Relaxed structures: CaMgBiH

In CaMgBiH, every Bi atom was replaced by P, As or Sb. Each began in the structure of CaMgBiH, and the atoms and the lattice relaxed within its symmetry.

CaMgBiH (P4/nmm), relaxed in HSE06 (our DFT code):
{"group": "P4/nmm", "origin": 2, "cell": {"a": 4.429, "c": 8.984}, "sites": [["Bi", "2c", 0.25, 0.25, 0.2112], ["Ca", "2c", 0.25, 0.25, 0.6121], ["H", "2b", 0.25, 0.75, 0.5], ["Mg", "2a", 0.25, 0.75, 0]]}

CaMgBiH (P4/nmm), relaxed in LDA+SOC (our DFT code):
{"group": "P4/nmm", "origin": 2, "cell": {"a": 4.332, "c": 8.697}, "sites": [["Bi", "2c", 0.25, 0.25, 0.2197], ["Ca", "2c", 0.25, 0.25, 0.61], ["H", "2b", 0.25, 0.75, 0.5], ["Mg", "2a", 0.25, 0.75, 0]]}

CaMgBiH (P4/nmm), relaxed in TPSSh (VASP):
{"group": "P4/nmm", "origin": 2, "cell": {"a": 4.425, "c": 8.959}, "sites": [["Bi", "2c", 0.25, 0.25, 0.2131], ["Ca", "2c", 0.25, 0.25, 0.6116], ["H", "2b", 0.25, 0.75, 0.5], ["Mg", "2a", 0.25, 0.75, 0]]}

CaMgPH (P4/nmm), relaxed in r2SCAN (our DFT code):
{"group": "P4/nmm", "origin": 2, "cell": {"a": 4.081, "c": 8.396}, "sites": [["Ca", "2c", 0.25, 0.25, 0.6356], ["H", "2b", 0.25, 0.75, 0.5], ["Mg", "2a", 0.25, 0.75, 0], ["P", "2c", 0.25, 0.25, 0.1841]]}

CaMgPH (P4/nmm), relaxed in LDA+SOC (our DFT code):
{"group": "P4/nmm", "origin": 2, "cell": {"a": 4.025, "c": 7.968}, "sites": [["Ca", "2c", 0.25, 0.25, 0.6314], ["H", "2b", 0.25, 0.75, 0.5], ["Mg", "2a", 0.25, 0.75, 0], ["P", "2c", 0.25, 0.25, 0.1949]]}

CaMgPH (P4/nmm), relaxed in TPSSh (VASP):
{"group": "P4/nmm", "origin": 2, "cell": {"a": 4.089, "c": 8.327}, "sites": [["Ca", "2c", 0.25, 0.25, 0.634], ["H", "2b", 0.25, 0.75, 0.5], ["Mg", "2a", 0.25, 0.75, 0], ["P", "2c", 0.25, 0.25, 0.1867]]}

CaMgAsH (P4/nmm), relaxed in PBEsol (GPAW):
{"group": "P4/nmm", "origin": 2, "cell": {"a": 4.154, "c": 8.254}, "sites": [["As", "2c", 0.25, 0.25, 0.2005], ["Ca", "2c", 0.25, 0.25, 0.6267], ["H", "2b", 0.25, 0.75, 0.5], ["Mg", "2a", 0.25, 0.75, 0]]}

CaMgAsH (P4/nmm), relaxed in r2SCAN (our DFT code):
{"group": "P4/nmm", "origin": 2, "cell": {"a": 4.165, "c": 8.487}, "sites": [["As", "2c", 0.25, 0.25, 0.192], ["Ca", "2c", 0.25, 0.25, 0.6291], ["H", "2b", 0.25, 0.75, 0.5], ["Mg", "2a", 0.25, 0.75, 0]]}

CaMgAsH (P4/nmm), relaxed in LDA+SOC (our DFT code):
{"group": "P4/nmm", "origin": 2, "cell": {"a": 4.105, "c": 8.073}, "sites": [["As", "2c", 0.25, 0.25, 0.2027], ["Ca", "2c", 0.25, 0.25, 0.6251], ["H", "2b", 0.25, 0.75, 0.5], ["Mg", "2a", 0.25, 0.75, 0]]}

CaMgAsH (P4/nmm), relaxed in TPSSh (VASP):
{"group": "P4/nmm", "origin": 2, "cell": {"a": 4.176, "c": 8.426}, "sites": [["As", "2c", 0.25, 0.25, 0.1949], ["Ca", "2c", 0.25, 0.25, 0.6275], ["H", "2b", 0.25, 0.75, 0.5], ["Mg", "2a", 0.25, 0.75, 0]]}

CaMgSbH (P4/nmm), relaxed in PBEsol (GPAW):
{"group": "P4/nmm", "origin": 2, "cell": {"a": 4.34, "c": 8.598}, "sites": [["Ca", "2c", 0.25, 0.25, 0.6132], ["H", "2b", 0.25, 0.75, 0.5], ["Mg", "2a", 0.25, 0.75, 0], ["Sb", "2c", 0.25, 0.25, 0.2136]]}

CaMgSbH (P4/nmm), relaxed in r2SCAN (our DFT code):
{"group": "P4/nmm", "origin": 2, "cell": {"a": 4.38, "c": 8.786}, "sites": [["Ca", "2c", 0.25, 0.25, 0.6126], ["H", "2b", 0.25, 0.75, 0.5], ["Mg", "2a", 0.25, 0.75, 0], ["Sb", "2c", 0.25, 0.25, 0.2065]]}

CaMgSbH (P4/nmm), relaxed in LDA+SOC (our DFT code):
{"group": "P4/nmm", "origin": 2, "cell": {"a": 4.289, "c": 8.459}, "sites": [["Ca", "2c", 0.25, 0.25, 0.6119], ["H", "2b", 0.25, 0.75, 0.5], ["Mg", "2a", 0.25, 0.75, 0], ["Sb", "2c", 0.25, 0.25, 0.2154]]}

CaMgSbH (P4/nmm), relaxed in TPSSh (VASP):
{"group": "P4/nmm", "origin": 2, "cell": {"a": 4.376, "c": 8.782}, "sites": [["Ca", "2c", 0.25, 0.25, 0.6132], ["H", "2b", 0.25, 0.75, 0.5], ["Mg", "2a", 0.25, 0.75, 0], ["Sb", "2c", 0.25, 0.25, 0.2086]]}

CaMgSbH (P4/nmm), held on the lattice of CaMgBiH, relaxed in HSE06 (our DFT code):
{"group": "P4/nmm", "origin": 2, "cell": {"a": 4.429, "c": 8.984}, "sites": [["Ca", "2c", 0.25, 0.25, 0.6139], ["H", "2b", 0.25, 0.75, 0.5], ["Mg", "2a", 0.25, 0.75, 0], ["Sb", "2c", 0.25, 0.25, 0.203]]}

CaMgSbH (P4/nmm), held on the lattice of CaMgBiH, relaxed in PBEsol (GPAW):
{"group": "P4/nmm", "origin": 2, "cell": {"a": 4.399, "c": 8.813}, "sites": [["Ca", "2c", 0.25, 0.25, 0.6127], ["H", "2b", 0.25, 0.75, 0.5], ["Mg", "2a", 0.25, 0.75, 0], ["Sb", "2c", 0.25, 0.25, 0.2094]]}

CaMgSbH (P4/nmm), held on the lattice of CaMgBiH, relaxed in r2SCAN (our DFT code):
{"group": "P4/nmm", "origin": 2, "cell": {"a": 4.432, "c": 8.973}, "sites": [["Ca", "2c", 0.25, 0.25, 0.6127], ["H", "2b", 0.25, 0.75, 0.5], ["Mg", "2a", 0.25, 0.75, 0], ["Sb", "2c", 0.25, 0.25, 0.2028]]}

CaMgSbH (P4/nmm), held on the lattice of CaMgBiH, relaxed in LDA+SOC (our DFT code):
{"group": "P4/nmm", "origin": 2, "cell": {"a": 4.332, "c": 8.697}, "sites": [["Ca", "2c", 0.25, 0.25, 0.6117], ["H", "2b", 0.25, 0.75, 0.5], ["Mg", "2a", 0.25, 0.75, 0], ["Sb", "2c", 0.25, 0.25, 0.2112]]}

CaMgSbH (P4/nmm), held on the lattice of CaMgBiH, relaxed in TPSSh (VASP):
{"group": "P4/nmm", "origin": 2, "cell": {"a": 4.425, "c": 8.96}, "sites": [["Ca", "2c", 0.25, 0.25, 0.6131], ["H", "2b", 0.25, 0.75, 0.5], ["Mg", "2a", 0.25, 0.75, 0], ["Sb", "2c", 0.25, 0.25, 0.2051]]}
